Relaxed structures from a DFT study of these cases:
- the etch step (*Si)3SiCl + Cl2(g) → (*Si)2SiCl2 + *SiCl (Cl2 breaking the Si-Si back bond) on Si(111), with one Cl on each top Si atom
- the etch step Cl2(g) → Cl (held as an anion, near the surface but with no covalent bond to it) + Cl (on its neighbour Si and a further Si), with the surface's Si-Si parted (the first reaction of Cl2 near the Si-Si back bond of (*Si)3SiCl) on Si(111), with one Cl on each top Si atom

They can include metastable forms and reference structures, such as a clean host or a free molecule. Learned potentials proposed many of the starting structures, and made any amorphous part.

A slab (Cl9H9Si54), relaxed in r2SCAN+rVV10 with the first 27 atoms held:
72
Lattice="11.531 0 0 -5.7655 9.9861 0 0 0 27.5" pbc="T T F"
H 1.921 1.11 6
H 5.765 1.11 6
H 9.609 1.11 6
H 0 4.439 6
H 3.843 4.439 6
H 7.687 4.439 6
H -1.922 7.767 6
H 1.921 7.767 6
H 5.765 7.767 6
Si 1.922 1.11 7.495
Si 5.765 1.11 7.495
Si 9.609 1.11 7.495
Si 0 4.438 7.495
Si 3.844 4.438 7.495
Si 7.687 4.438 7.495
Si -1.922 7.767 7.495
Si 1.922 7.767 7.495
Si 5.766 7.767 7.495
Si 0 0 8.28
Si 3.844 0 8.28
Si 7.687 0 8.28
Si -1.922 3.329 8.28
Si 1.922 3.329 8.28
Si 5.766 3.329 8.28
Si -3.844 6.657 8.28
Si 0 6.657 8.28
Si 3.844 6.657 8.28
Si 0 0 10.628
Si 3.844 0 10.628
Si 7.688 0 10.629
Si -1.921 3.329 10.629
Si 1.922 3.328 10.628
Si 5.766 3.329 10.628
Si -3.843 6.657 10.629
Si 0 6.657 10.628
Si 3.844 6.657 10.628
Si 0.001 2.219 11.415
Si 3.845 2.219 11.415
Si 7.688 2.219 11.415
Si -1.921 5.547 11.415
Si 1.923 5.548 11.415
Si 5.766 5.547 11.415
Si -3.843 8.876 11.415
Si 0.001 8.876 11.415
Si 3.845 8.876 11.415
Si 0 2.219 13.77
Si 3.844 2.219 13.77
Si 7.688 2.219 13.77
Si -1.921 5.547 13.77
Si 1.922 5.548 13.77
Si 5.767 5.548 13.77
Si -3.843 8.876 13.77
Si 0 8.877 13.77
Si 3.844 8.877 13.77
Si 1.923 1.109 14.54
Si 5.767 1.109 14.541
Si 9.61 1.109 14.541
Si 0.001 4.438 14.541
Si 3.845 4.438 14.54
Si 7.689 4.438 14.541
Si -1.921 7.766 14.541
Si 1.923 7.767 14.54
Si 5.766 7.767 14.54
Cl 1.92 1.107 16.601
Cl 5.769 1.111 16.602
Cl 9.613 1.109 16.603
Cl 0 4.439 16.603
Cl 3.849 4.438 16.602
Cl 7.688 4.435 16.603
Cl -1.919 7.764 16.603
Cl 1.923 7.765 16.602
Cl 5.768 7.766 16.602

A slab (Cl11H9Si54), relaxed in r2SCAN+rVV10 with the first 27 atoms held:
74
Lattice="11.531 0 0 -5.7655 9.9861 0 0 0 27.5" pbc="T T F"
H 1.921 1.11 6
H 5.765 1.11 6
H 9.609 1.11 6
H 0 4.439 6
H 3.843 4.439 6
H 7.687 4.439 6
H -1.922 7.767 6
H 1.921 7.767 6
H 5.765 7.767 6
Si 1.922 1.11 7.495
Si 5.765 1.11 7.495
Si 9.609 1.11 7.495
Si 0 4.438 7.495
Si 3.844 4.438 7.495
Si 7.687 4.438 7.495
Si -1.922 7.767 7.495
Si 1.922 7.767 7.495
Si 5.766 7.767 7.495
Si 0 0 8.28
Si 3.844 0 8.28
Si 7.687 0 8.28
Si -1.922 3.329 8.28
Si 1.922 3.329 8.28
Si 5.766 3.329 8.28
Si -3.844 6.657 8.28
Si 0 6.657 8.28
Si 3.844 6.657 8.28
Si -0.001 0.001 10.628
Si 3.844 0 10.628
Si 7.686 0.002 10.629
Si -1.923 3.329 10.629
Si 1.922 3.329 10.629
Si 5.766 3.33 10.628
Si -3.844 6.659 10.629
Si -0.001 6.657 10.628
Si 3.842 6.659 10.628
Si 0 2.22 11.416
Si 3.846 2.22 11.415
Si 7.688 2.22 11.417
Si -1.923 5.547 11.418
Si 1.922 5.548 11.414
Si 5.765 5.548 11.415
Si -3.843 8.878 11.415
Si 0.001 8.876 11.416
Si 3.843 8.878 11.415
Si -0.001 2.218 13.77
Si 3.845 2.221 13.769
Si 7.687 2.22 13.774
Si -1.922 5.549 13.773
Si 1.922 5.548 13.768
Si 5.764 5.55 13.769
Si -3.845 8.877 13.769
Si -0.001 8.878 13.771
Si 3.841 8.877 13.769
Si 1.924 1.11 14.54
Si 5.765 1.111 14.544
Si 9.609 1.109 14.541
Si 0.001 4.437 14.54
Si 3.845 4.439 14.538
Si 7.686 4.44 14.544
Si -1.922 7.769 14.542
Si 1.919 7.767 14.538
Si 5.765 7.768 14.54
Cl 1.927 1.112 16.602
Cl 5.765 1.109 16.606
Cl 9.611 1.107 16.603
Cl 0.008 4.438 16.601
Cl 3.847 4.44 16.599
Cl 7.683 4.445 16.607
Cl -1.926 7.772 16.605
Cl 1.922 7.768 16.601
Cl 5.765 7.762 16.6
Cl 3.871 6.632 19.518
Cl 5.595 5.643 19.62

A slab (Cl11H9Si54), relaxed in r2SCAN+rVV10 with the first 27 atoms held:
74
Lattice="11.531 0 0 -5.7655 9.9861 0 0 0 27.5" pbc="T T F"
H 1.921 1.11 6
H 5.765 1.11 6
H 9.609 1.11 6
H 0 4.439 6
H 3.843 4.439 6
H 7.687 4.439 6
H -1.922 7.767 6
H 1.921 7.767 6
H 5.765 7.767 6
Si 1.922 1.11 7.495
Si 5.765 1.11 7.495
Si 9.609 1.11 7.495
Si 0 4.438 7.495
Si 3.844 4.438 7.495
Si 7.687 4.438 7.495
Si -1.922 7.767 7.495
Si 1.922 7.767 7.495
Si 5.766 7.767 7.495
Si 0 0 8.28
Si 3.844 0 8.28
Si 7.687 0 8.28
Si -1.922 3.329 8.28
Si 1.922 3.329 8.28
Si 5.766 3.329 8.28
Si -3.844 6.657 8.28
Si 0 6.657 8.28
Si 3.844 6.657 8.28
Si 0 0 10.629
Si 3.843 -0.001 10.628
Si 7.687 -0.001 10.628
Si -1.922 3.328 10.629
Si 1.922 3.328 10.629
Si 5.766 3.327 10.628
Si -3.843 6.656 10.628
Si 0 6.657 10.629
Si 3.844 6.656 10.628
Si 0 2.218 11.417
Si 3.844 2.218 11.415
Si 7.688 2.218 11.416
Si -1.921 5.546 11.416
Si 1.922 5.547 11.414
Si 5.767 5.546 11.414
Si -3.843 8.875 11.415
Si 0 8.876 11.414
Si 3.844 8.875 11.414
Si 0 2.217 13.773
Si 3.845 2.217 13.77
Si 7.689 2.217 13.771
Si -1.921 5.546 13.771
Si 1.922 5.544 13.77
Si 5.767 5.545 13.768
Si -3.842 8.875 13.77
Si -0.001 8.875 13.769
Si 3.846 8.875 13.769
Si 1.923 1.107 14.542
Si 5.767 1.108 14.541
Si 9.61 1.107 14.543
Si 0.001 4.436 14.543
Si 3.846 4.436 14.539
Si 7.689 4.436 14.541
Si -1.921 7.764 14.541
Si 1.923 7.764 14.533
Si 5.767 7.764 14.538
Cl 1.924 1.106 16.603
Cl 5.766 1.109 16.602
Cl 9.61 1.098 16.604
Cl 0.006 4.439 16.605
Cl 3.844 4.444 16.6
Cl 7.687 4.436 16.602
Cl -1.923 7.765 16.602
Cl 1.901 7.778 16.6
Cl 5.758 7.762 16.6
Cl 3.523 6.863 19.278
Cl 3.974 6.635 21.207

A slab (Cl11H9Si54), relaxed in r2SCAN+rVV10 with the first 27 atoms held:
74
Lattice="11.531 0 0 -5.7655 9.9861 0 0 0 27.5" pbc="T T F"
H 1.921 1.11 6
H 5.765 1.11 6
H 9.609 1.11 6
H 0 4.439 6
H 3.843 4.439 6
H 7.687 4.439 6
H -1.922 7.767 6
H 1.921 7.767 6
H 5.765 7.767 6
Si 1.922 1.11 7.495
Si 5.765 1.11 7.495
Si 9.609 1.11 7.495
Si 0 4.438 7.495
Si 3.844 4.438 7.495
Si 7.687 4.438 7.495
Si -1.922 7.767 7.495
Si 1.922 7.767 7.495
Si 5.766 7.767 7.495
Si 0 0 8.28
Si 3.844 0 8.28
Si 7.687 0 8.28
Si -1.922 3.329 8.28
Si 1.922 3.329 8.28
Si 5.766 3.329 8.28
Si -3.844 6.657 8.28
Si 0 6.657 8.28
Si 3.844 6.657 8.28
Si 3.818 0.023 10.621
Si 7.691 0.016 10.624
Si 9.605 3.321 10.627
Si 1.89 3.39 10.644
Si 7.69 6.604 10.623
Si 0.035 6.665 10.622
Si 3.854 6.655 10.638
Si 5.765 9.979 10.613
Si 5.76 3.337 10.652
Si -3.85 8.828 11.339
Si -0.02 8.903 11.345
Si 0.001 2.208 11.394
Si 7.68 2.223 11.449
Si 3.798 2.27 11.424
Si -1.875 5.544 11.383
Si 3.847 8.88 11.399
Si 5.753 5.537 11.491
Si 1.952 5.596 11.52
Si 3.759 1.805 13.748
Si 0.05 2.19 13.735
Si -1.782 5.47 13.716
Si -3.867 8.612 13.652
Si -0.041 8.894 13.664
Si 3.863 8.881 13.744
Si 7.708 2.212 13.819
Si 5.811 5.424 13.884
Si 2.085 5.649 13.915
Si 1.783 0.753 14.438
Si 9.656 1.106 14.541
Si 0.175 4.412 14.538
Si -1.877 7.681 14.483
Si 5.737 7.672 14.506
Si 1.868 7.907 14.487
Si 5.793 1.063 14.57
Si 7.852 4.426 14.589
Cl 3.154 3.071 15.446
Si 4.026 5.036 15.371
Cl 1.735 0.643 16.503
Cl 8.493 4.442 16.548
Cl -1.876 7.746 16.538
Cl 1.651 8.496 16.456
Cl 5.564 1.075 16.607
Cl 9.701 1.105 16.599
Cl 0.152 4.25 16.593
Cl 5.818 7.804 16.561
Cl 5.532 4.379 16.771
Cl 2.981 5.877 16.954

A slab (Cl9H9Si54), relaxed in r2SCAN+rVV10 with the first 27 atoms held:
72
Lattice="11.531 0 0 -5.7655 9.9861 0 0 0 30" pbc="T T F"
H 1.921 1.11 6
H 5.765 1.11 6
H 9.609 1.11 6
H 0 4.439 6
H 3.843 4.439 6
H 7.687 4.439 6
H -1.922 7.767 6
H 1.921 7.767 6
H 5.765 7.767 6
Si 1.922 1.11 7.495
Si 5.765 1.11 7.495
Si 9.609 1.11 7.495
Si 0 4.438 7.495
Si 3.844 4.438 7.495
Si 7.687 4.438 7.495
Si -1.922 7.767 7.495
Si 1.922 7.767 7.495
Si 5.766 7.767 7.495
Si 0 0 8.28
Si 3.844 0 8.28
Si 7.687 0 8.28
Si -1.922 3.329 8.28
Si 1.922 3.329 8.28
Si 5.766 3.329 8.28
Si -3.844 6.657 8.28
Si 0 6.657 8.28
Si 3.844 6.657 8.28
Si 0 0 10.628
Si 3.844 0 10.628
Si 7.688 0 10.629
Si -1.921 3.329 10.629
Si 1.922 3.328 10.628
Si 5.766 3.329 10.628
Si -3.843 6.657 10.629
Si 0 6.657 10.628
Si 3.844 6.657 10.628
Si 0.001 2.219 11.415
Si 3.845 2.219 11.415
Si 7.688 2.219 11.415
Si -1.921 5.547 11.415
Si 1.923 5.548 11.415
Si 5.766 5.547 11.415
Si -3.843 8.876 11.415
Si 0.001 8.876 11.415
Si 3.845 8.876 11.415
Si 0 2.219 13.77
Si 3.844 2.219 13.77
Si 7.688 2.219 13.77
Si -1.921 5.547 13.77
Si 1.922 5.548 13.77
Si 5.767 5.548 13.77
Si -3.843 8.876 13.77
Si 0 8.877 13.77
Si 3.844 8.877 13.77
Si 1.923 1.109 14.54
Si 5.767 1.109 14.541
Si 9.61 1.109 14.541
Si 0.001 4.438 14.541
Si 3.845 4.438 14.54
Si 7.689 4.438 14.541
Si -1.921 7.766 14.541
Si 1.923 7.767 14.54
Si 5.766 7.767 14.54
Cl 1.92 1.107 16.601
Cl 5.769 1.111 16.602
Cl 9.613 1.109 16.603
Cl 0 4.439 16.603
Cl 3.849 4.438 16.602
Cl 7.688 4.435 16.603
Cl -1.919 7.764 16.603
Cl 1.922 7.765 16.602
Cl 5.768 7.766 16.602

A slab (Cl11H9Si54), relaxed in r2SCAN+rVV10 with the first 27 atoms held:
74
Lattice="11.531 0 0 -5.7655 9.9861 0 0 0 30" pbc="T T F"
H 1.921 1.11 6
H 5.765 1.11 6
H 9.609 1.11 6
H 0 4.439 6
H 3.843 4.439 6
H 7.687 4.439 6
H -1.922 7.767 6
H 1.921 7.767 6
H 5.765 7.767 6
Si 1.922 1.11 7.495
Si 5.765 1.11 7.495
Si 9.609 1.11 7.495
Si 0 4.438 7.495
Si 3.844 4.438 7.495
Si 7.687 4.438 7.495
Si -1.922 7.767 7.495
Si 1.922 7.767 7.495
Si 5.766 7.767 7.495
Si 0 0 8.28
Si 3.844 0 8.28
Si 7.687 0 8.28
Si -1.922 3.329 8.28
Si 1.922 3.329 8.28
Si 5.766 3.329 8.28
Si -3.844 6.657 8.28
Si 0 6.657 8.28
Si 3.844 6.657 8.28
Si 0 0 10.628
Si 3.844 0.001 10.628
Si 7.687 0.002 10.63
Si -1.921 3.329 10.629
Si 1.922 3.329 10.628
Si 5.766 3.331 10.628
Si -3.844 6.659 10.629
Si -0.001 6.658 10.628
Si 3.844 6.659 10.628
Si 0.001 2.22 11.415
Si 3.845 2.22 11.415
Si 7.688 2.22 11.417
Si -1.922 5.548 11.416
Si 1.923 5.549 11.415
Si 5.766 5.548 11.416
Si -3.843 8.878 11.417
Si 0.001 8.876 11.416
Si 3.845 8.878 11.415
Si 0.001 2.218 13.769
Si 3.845 2.222 13.77
Si 7.687 2.221 13.773
Si -1.92 5.549 13.772
Si 1.923 5.548 13.768
Si 5.765 5.55 13.771
Si -3.844 8.878 13.772
Si 0.001 8.878 13.772
Si 3.843 8.877 13.771
Si 1.924 1.111 14.54
Si 5.765 1.111 14.542
Si 9.61 1.11 14.54
Si 0.001 4.437 14.539
Si 3.845 4.44 14.54
Si 7.688 4.441 14.542
Si -1.921 7.768 14.542
Si 1.921 7.766 14.541
Si 5.765 7.768 14.543
Cl 1.929 1.117 16.603
Cl 5.765 1.104 16.605
Cl 9.612 1.111 16.602
Cl 0.009 4.437 16.599
Cl 3.84 4.437 16.601
Cl 7.691 4.445 16.604
Cl -1.922 7.772 16.605
Cl 1.927 7.766 16.604
Cl 5.768 7.765 16.605
Cl 1.916 5.439 19.547
Cl 1.95 3.449 19.556

A slab (Cl11H9Si54), relaxed in r2SCAN+rVV10 with the first 27 atoms held:
74
Lattice="11.531 0 0 -5.7655 9.9861 0 0 0 30" pbc="T T F"
H 1.921 1.11 6
H 5.765 1.11 6
H 9.609 1.11 6
H 0 4.439 6
H 3.843 4.439 6
H 7.687 4.439 6
H -1.922 7.767 6
H 1.921 7.767 6
H 5.765 7.767 6
Si 1.922 1.11 7.495
Si 5.765 1.11 7.495
Si 9.609 1.11 7.495
Si 0 4.438 7.495
Si 3.844 4.438 7.495
Si 7.687 4.438 7.495
Si -1.922 7.767 7.495
Si 1.922 7.767 7.495
Si 5.766 7.767 7.495
Si 0 0 8.28
Si 3.844 0 8.28
Si 7.687 0 8.28
Si -1.922 3.329 8.28
Si 1.922 3.329 8.28
Si 5.766 3.329 8.28
Si -3.844 6.657 8.28
Si 0 6.657 8.28
Si 3.844 6.657 8.28
Si 0 -0.001 10.628
Si 3.843 0 10.629
Si 7.688 0 10.628
Si -1.92 3.329 10.628
Si 1.921 3.328 10.629
Si 5.765 3.328 10.628
Si -3.844 6.657 10.628
Si 0 6.658 10.629
Si 3.844 6.657 10.628
Si 0.001 2.217 11.417
Si 3.844 2.219 11.414
Si 7.689 2.219 11.413
Si -1.921 5.547 11.415
Si 1.922 5.547 11.415
Si 5.766 5.547 11.415
Si -3.843 8.876 11.415
Si 0.001 8.877 11.416
Si 3.844 8.876 11.414
Si 0 2.216 13.773
Si 3.841 2.218 13.77
Si 7.689 2.219 13.767
Si -1.921 5.545 13.77
Si 1.922 5.545 13.77
Si 5.766 5.546 13.77
Si -3.844 8.874 13.771
Si 0.001 8.872 13.772
Si 3.844 8.875 13.769
Si 1.923 1.106 14.543
Si 5.767 1.108 14.531
Si 9.608 1.106 14.542
Si 0 4.436 14.542
Si 3.844 4.437 14.541
Si 7.688 4.437 14.541
Si -1.922 7.764 14.54
Si 1.925 7.764 14.539
Si 5.766 7.765 14.541
Cl 1.932 1.104 16.605
Cl 5.781 1.149 16.6
Cl 9.6 1.103 16.603
Cl 0.001 4.438 16.603
Cl 3.844 4.44 16.603
Cl 7.691 4.438 16.602
Cl -1.911 7.771 16.602
Cl 1.925 7.772 16.6
Cl 5.766 7.766 16.602
Cl 0.008 9.391 19.247
Cl 0.008 8.625 21.09

A slab (Cl11H9Si54), relaxed in r2SCAN+rVV10 with the first 27 atoms held:
74
Lattice="11.531 0 0 -5.7655 9.9861 0 0 0 30" pbc="T T F"
H 1.921 1.11 6
H 5.765 1.11 6
H 9.609 1.11 6
H 0 4.439 6
H 3.843 4.439 6
H 7.687 4.439 6
H -1.922 7.767 6
H 1.921 7.767 6
H 5.765 7.767 6
Si 1.922 1.11 7.495
Si 5.765 1.11 7.495
Si 9.609 1.11 7.495
Si 0 4.438 7.495
Si 3.844 4.438 7.495
Si 7.687 4.438 7.495
Si -1.922 7.767 7.495
Si 1.922 7.767 7.495
Si 5.766 7.767 7.495
Si 0 0 8.28
Si 3.844 0 8.28
Si 7.687 0 8.28
Si -1.922 3.329 8.28
Si 1.922 3.329 8.28
Si 5.766 3.329 8.28
Si -3.844 6.657 8.28
Si 0 6.657 8.28
Si 3.844 6.657 8.28
Si 0 0 10.628
Si 3.844 0 10.628
Si 7.688 0 10.629
Si -1.922 3.329 10.629
Si 1.922 3.329 10.628
Si 5.766 3.329 10.628
Si -3.842 6.657 10.628
Si 0 6.658 10.629
Si 3.844 6.658 10.628
Si 0 2.219 11.414
Si 3.844 2.219 11.413
Si 7.688 2.219 11.417
Si -1.92 5.547 11.417
Si 1.923 5.548 11.414
Si 5.767 5.548 11.414
Si -3.843 8.876 11.414
Si 0.001 8.876 11.416
Si 3.845 8.876 11.415
Si -0.001 2.219 13.769
Si 3.845 2.219 13.768
Si 7.687 2.219 13.772
Si -1.92 5.546 13.773
Si 1.921 5.549 13.769
Si 5.769 5.548 13.769
Si -3.842 8.874 13.769
Si 0 8.877 13.772
Si 3.844 8.876 13.771
Si 1.922 1.108 14.533
Si 5.765 1.11 14.544
Si 9.61 1.109 14.542
Si 0.003 4.436 14.544
Si 3.845 4.439 14.532
Si 7.689 4.438 14.543
Si -1.92 7.766 14.543
Si 1.923 7.767 14.542
Si 5.766 7.767 14.541
Cl 1.922 1.101 16.598
Cl 5.755 1.116 16.606
Cl 9.611 1.108 16.603
Cl 0.016 4.429 16.606
Cl 3.853 4.445 16.597
Cl 7.689 4.438 16.604
Cl -1.92 7.766 16.604
Cl 1.925 7.764 16.603
Cl 5.768 7.765 16.602
Cl 2.868 2.811 19.374
Cl 2.915 2.782 21.368
